Relaxed surfaces of La2MgC4 (P4/mbm)

Miller indices refer to the conventional cell with roughly a = 6.9 Å, c = 4.2 Å. A slab's termination, or an adsorbate's site, needn't be the most stable one. Unless it was free, the lattice is the bulk crystal's, which may come from another functional.

A (110) slab (24 C, 12 La and 6 Mg atoms), relaxed in r2SCAN with the first 16 atoms held:
42
Lattice="4.196 0 0 0 10.1723 0 0 0 30.3721" pbc="T T F"
C 2.098 7.629 12.38
La 0 2.543 12.906
C 0 0 13.592
Mg 2.098 0 13.592
C 0 5.086 13.592
Mg 2.098 5.086 13.592
La 0 7.629 14.277
C 2.098 2.543 14.804
La 0 0.685 16.135
C 2.098 2.543 16.135
La 0 4.401 16.135
C 2.098 6.298 16.135
C 2.098 7.629 16.135
C 2.098 8.96 16.135
C 2.098 2.543 17.466
La 0 7.629 17.992
La 0 7.629 7.939
C 0 5.145 8.503
C 0 10.113 8.503
Mg 2.098 5.123 8.699
Mg 2.098 10.135 8.699
La 0 2.543 9.157
C 2.098 7.629 9.71
C 2.098 1.211 10.937
C 2.098 3.875 10.937
C 2.098 2.543 10.965
La 0 5.769 11.126
C 2.098 7.629 11.052
La 0 9.489 11.126
C 0 5.152 18.725
C 0 10.107 18.725
Mg 2.098 5.097 18.804
Mg 2.098 10.161 18.804
La 0 2.543 19.425
C 2.098 7.629 19.637
C 2.098 1.216 20.947
C 2.098 3.87 20.947
C 2.098 7.629 20.982
C 2.098 2.543 21.087
La 0 5.712 21.255
La 0 9.546 21.255
C 2.098 7.629 22.288

A (111) slab (32 C, 16 La and 8 Mg atoms), relaxed in r2SCAN with the first 22 atoms held:
56
Lattice="8.3273 0 0 2.1143 8.0545 0 0 0 28.5868" pbc="T T F"
La 7.348 2.456 12.239
C 0.992 0.765 12.675
C 5.156 0.765 12.675
C 4.343 1.819 12.675
C 2.049 4.793 12.675
C 6.213 4.793 12.675
C 8.083 7.766 12.675
La 5.078 7.129 13.111
C 2.862 5.42 13.522
La 2.127 2.506 14.293
Mg 5.156 3.977 14.293
La 8.185 5.448 14.293
Mg 10.377 8.004 14.293
C 7.449 2.535 15.065
La 5.233 0.825 15.476
C 2.229 0.188 15.912
C 4.099 3.162 15.912
C 8.262 3.162 15.912
C 5.969 6.135 15.912
C 5.156 7.189 15.912
C 9.32 7.189 15.912
La 2.964 5.498 16.348
La 1.674 0.385 8.168
Mg 4.381 3.523 8.343
C 3.418 5.421 8.906
C 3.052 1.997 8.999
La 9.3 4.303 8.976
C 7.257 2.397 9.496
C 8.216 1.495 9.64
C 6.277 3.301 9.57
C 4.25 6.215 9.561
C 8.429 6.438 9.566
La 5.124 0.557 9.882
C 4.948 7.048 10.325
Mg 6.883 5.529 10.722
Mg 1.945 1.693 10.996
La 1.931 7.011 11.081
La 4.196 4.048 11.287
C 1.418 4.03 11.775
C 8.917 3.913 16.806
La 8.356 0.921 17.418
Mg 8.139 6.317 17.402
La 6.078 3.885 17.662
Mg 3.397 2.437 17.844
C 5.339 1.013 18.205
La 5.178 7.308 18.645
C 3.718 4.719 18.745
C 6.237 1.53 19.041
C 1.973 1.528 19.106
C 3.013 5.709 19.244
C 7.251 5.828 19.286
La 9.293 3.83 19.499
C 2.272 6.75 19.649
C 7.283 2.018 19.694
Mg 0.653 0.718 20.459
La 8.277 7.389 20.508

A (210) slab (64 C, 32 La and 16 Mg atoms), relaxed in r2SCAN with the first 42 atoms held:
112
Lattice="8.392 0 0 0 16.0839 0 0 0 28.5071" pbc="T T F"
C 2.098 5.171 12.224
C 6.294 5.171 12.224
C 2.098 1.187 12.3
C 6.294 1.187 12.3
C 2.098 6.434 12.645
C 6.294 6.434 12.645
C 0 14.475 12.645
Mg 2.098 14.475 12.645
C 4.196 14.475 12.645
Mg 6.294 14.475 12.645
C 2.098 11.68 12.991
C 6.294 11.68 12.991
C 2.098 7.696 13.066
C 6.294 7.696 13.066
La 0 9.496 13.666
La 4.196 9.496 13.666
La 0 0.587 14.1
La 4.196 0.587 14.1
C 0 3.217 14.254
Mg 2.098 3.217 14.254
C 4.196 3.217 14.254
Mg 6.294 3.217 14.254
C 2.098 11.259 14.254
C 6.294 11.259 14.254
La 0 5.846 14.407
La 4.196 5.846 14.407
La 0 13.021 14.841
La 4.196 13.021 14.841
C 2.098 14.821 15.441
C 6.294 14.821 15.441
C 2.098 10.838 15.516
C 6.294 10.838 15.516
C 2.098 0 15.862
C 6.294 0 15.862
C 0 8.042 15.862
Mg 2.098 8.042 15.862
C 4.196 8.042 15.862
Mg 6.294 8.042 15.862
C 2.098 5.246 16.207
C 6.294 5.246 16.207
C 2.098 1.263 16.283
C 6.294 1.263 16.283
La 8.076 2.713 7.903
Mg 2.067 15.589 7.93
La 4.32 2.53 8.096
C 1.89 1.637 8.346
La 4.451 9.671 8.649
La 8.198 9.744 8.661
Mg 6.26 5.519 8.884
Mg 2.085 4.959 9.013
C 2.103 7.097 8.966
C 2.1 8.346 9.055
C 4.243 4.489 9.215
C 8.322 4.526 9.238
C 6.298 11.538 9.2
C 6.258 7.803 9.368
C 2.067 11.605 9.391
C 2.085 12.906 9.419
C 6.297 12.828 9.509
C 2.27 1.583 9.69
C 6.423 1.687 9.696
C 2.105 14.237 9.668
C 6.297 14.008 10.12
La 4.251 15.724 10.515
La 8.304 15.729 10.471
La 4.261 7.008 10.808
La 8.31 7 10.775
Mg 2.101 9.823 10.897
C 2.076 1.437 10.997
C 6.324 1.487 11.003
C 0.008 9.599 11.026
C 4.19 9.604 11.031
Mg 6.296 9.439 11.124
La 4.238 12.248 11.097
La 8.345 12.26 11.123
La 4.197 3.394 11.591
La 8.346 3.396 11.559
La 0.001 3.04 16.916
La 4.15 3.038 16.948
La 0.042 10.269 17.41
La 4.149 10.257 17.384
Mg 2.1 13.079 17.383
C 2.128 4.947 17.504
C 6.272 4.997 17.51
C 4.204 12.918 17.481
C 8.386 12.913 17.476
Mg 6.297 12.694 17.61
La 0.065 15.509 17.7
La 4.114 15.518 17.733
La 0.055 6.793 17.992
La 4.108 6.788 18.037
C 2.101 8.509 18.387
C 2.227 4.746 18.811
C 6.466 4.851 18.818
C 6.301 8.28 18.839
C 2.101 9.689 18.998
C 6.281 9.611 19.088
C 6.263 10.913 19.116
C 2.062 14.714 19.14
C 0.047 1.945 19.292
C 4.126 1.908 19.269
C 2.102 10.98 19.307
Mg 6.281 1.475 19.494
C 6.296 14.171 19.452
C 6.299 15.42 19.541
Mg 2.064 0.915 19.623
La 4.002 12.774 19.846
La 0.255 12.846 19.858
C 6.086 4.796 20.161
La 0.124 3.903 20.412
La 3.88 3.721 20.604
Mg 6.263 6.928 20.577

A (102) slab (48 C, 24 La and 12 Mg atoms), relaxed in r2SCAN:
84
Lattice="7.1929 0 0 0 14.9853 0 0 0 27.453" pbc="T T F"
La 1.626 9.47 7.954
C 0.109 7.862 8.157
Mg 6.641 0.221 8.345
C 3.811 0.413 8.349
C 4.743 1.35 8.334
La 4.964 6.988 8.697
C 2.866 14.576 8.749
C 3.641 4.927 9.043
La 1.375 5.957 9.098
Mg 3.971 12.693 9.075
C 6.217 13.11 9.071
C 7.033 12.071 9.2
La 5.82 3.297 9.532
C 0.633 11.106 9.642
La 2.421 2.332 9.657
C 0.202 1.27 10.04
C 2.371 8.068 10.156
C 3.555 8.68 10.207
Mg 6.999 8.824 10.227
C 4.719 9.287 10.306
La 1.342 13.9 10.686
La 4.917 0.003 10.854
C 6.167 6.008 10.961
Mg 3.833 5.11 11.225
C 7.141 5.138 11.229
C 3.597 12.654 11.185
C 0.897 4.242 11.487
La 5.855 11.471 11.548
C 4.49 2.841 11.809
La 2.267 10.489 11.756
Mg 0.33 1.888 12.116
C 3.54 1.958 12.123
C 0.059 9.142 12.335
C 2.601 1.066 12.39
La 4.969 8.009 12.707
La 1.324 7.08 12.892
C 6.374 14.159 12.935
C 3.575 5.858 13.225
C 0.068 13.218 13.225
Mg 3.594 13.013 13.271
C 0.952 12.265 13.506
La 5.956 4.441 13.592
La 2.36 3.711 13.861
C 4.548 10.872 13.947
C 7.171 2.294 14.228
C 3.664 9.919 14.228
Mg 7.19 10.125 14.182
C 2.777 8.978 14.518
La 4.92 1.072 14.561
La 1.373 0.144 14.746
C 6.198 7.087 15.063
C 3.655 13.995 15.118
C 7.137 6.194 15.33
Mg 3.926 6.264 15.337
C 0.894 5.311 15.644
La 5.864 12.649 15.697
La 2.258 11.667 15.905
C 4.494 3.91 15.966
Mg 0.236 3.042 16.228
C 3.545 3.014 16.224
C 0.001 10.484 16.268
C 2.57 2.144 16.492
La 1.32 8.149 16.599
La 4.939 9.238 16.767
C 1.122 13.85 17.147
Mg 3.403 14.314 17.226
C 7.151 14.458 17.246
C 5.968 0.085 17.297
C 3.799 6.882 17.413
La 6.017 5.82 17.796
C 4.229 12.032 17.811
La 2.224 4.855 17.921
C 3.437 11.066 18.253
La 4.972 2.195 18.355
C 0.044 3.225 18.41
C 2.621 10.028 18.382
Mg 0.375 10.445 18.378
C 6.463 8.562 18.704
La 1.367 1.165 18.756
C 1.147 6.802 19.119
C 0.215 7.739 19.104
Mg 3.044 7.931 19.108
C 3.705 0.29 19.296
La 5.222 13.668 19.499
